Relaxed crystal structures

RbBaFe4P4 (Cmmm), relaxed in r2SCAN:
{"group": "Cmmm", "cell": {"a": 5.526, "b": 13.34, "c": 5.33}, "sites": [["Rb", "2a", 0, 0, 0], ["Ba", "2c", 0.5, 0, 0.5], ["Fe", "8m", 0.25, 0.25, 0.244], ["P", "4i", 0, 0.3469, 0], ["P", "4j", 0, 0.1556, 0.5]]}

ScMnFeGe (F-43m), relaxed in r2SCAN:
{"group": "F-43m", "cell": {"a": 6.154}, "sites": [["Ge", "4a", 0, 0, 0], ["Sc", "4b", 0.5, 0.5, 0.5], ["Fe", "4c", 0.25, 0.25, 0.25], ["Mn", "4d", 0.75, 0.75, 0.75]]}

HfMnFeAl (F-43m), relaxed in r2SCAN:
{"group": "F-43m", "cell": {"a": 6.197}, "sites": [["Al", "4a", 0, 0, 0], ["Hf", "4b", 0.5, 0.5, 0.5], ["Fe", "4c", 0.25, 0.25, 0.25], ["Mn", "4d", 0.75, 0.75, 0.75]]}

TiReFeAl (F-43m), relaxed in r2SCAN:
{"group": "F-43m", "cell": {"a": 6.07}, "sites": [["Al", "4a", 0, 0, 0], ["Ti", "4b", 0.5, 0.5, 0.5], ["Fe", "4c", 0.25, 0.25, 0.25], ["Re", "4d", 0.75, 0.75, 0.75]]}

TaMnFeBe (F-43m), relaxed in r2SCAN:
{"group": "F-43m", "cell": {"a": 5.882}, "sites": [["Be", "4a", 0, 0, 0], ["Ta", "4b", 0.5, 0.5, 0.5], ["Fe", "4c", 0.25, 0.25, 0.25], ["Mn", "4d", 0.75, 0.75, 0.75]]}

TiVFeSb (F-43m), relaxed in r2SCAN:
{"group": "F-43m", "cell": {"a": 6.262}, "sites": [["Sb", "4a", 0, 0, 0], ["Ti", "4b", 0.5, 0.5, 0.5], ["Fe", "4c", 0.25, 0.25, 0.25], ["V", "4d", 0.75, 0.75, 0.75]]}

LiFeCoGe (F-43m), relaxed in r2SCAN:
{"group": "F-43m", "cell": {"a": 5.704}, "sites": [["Ge", "4a", 0, 0, 0], ["Fe", "4b", 0.5, 0.5, 0.5], ["Co", "4c", 0.25, 0.25, 0.25], ["Li", "4d", 0.75, 0.75, 0.75]]}

LiFeCoGe (F-43m), relaxed in PBE:
{"group": "F-43m", "cell": {"a": 5.746}, "sites": [["Ge", "4a", 0, 0, 0], ["Fe", "4b", 0.5, 0.5, 0.5], ["Co", "4c", 0.25, 0.25, 0.25], ["Li", "4d", 0.75, 0.75, 0.75]]}
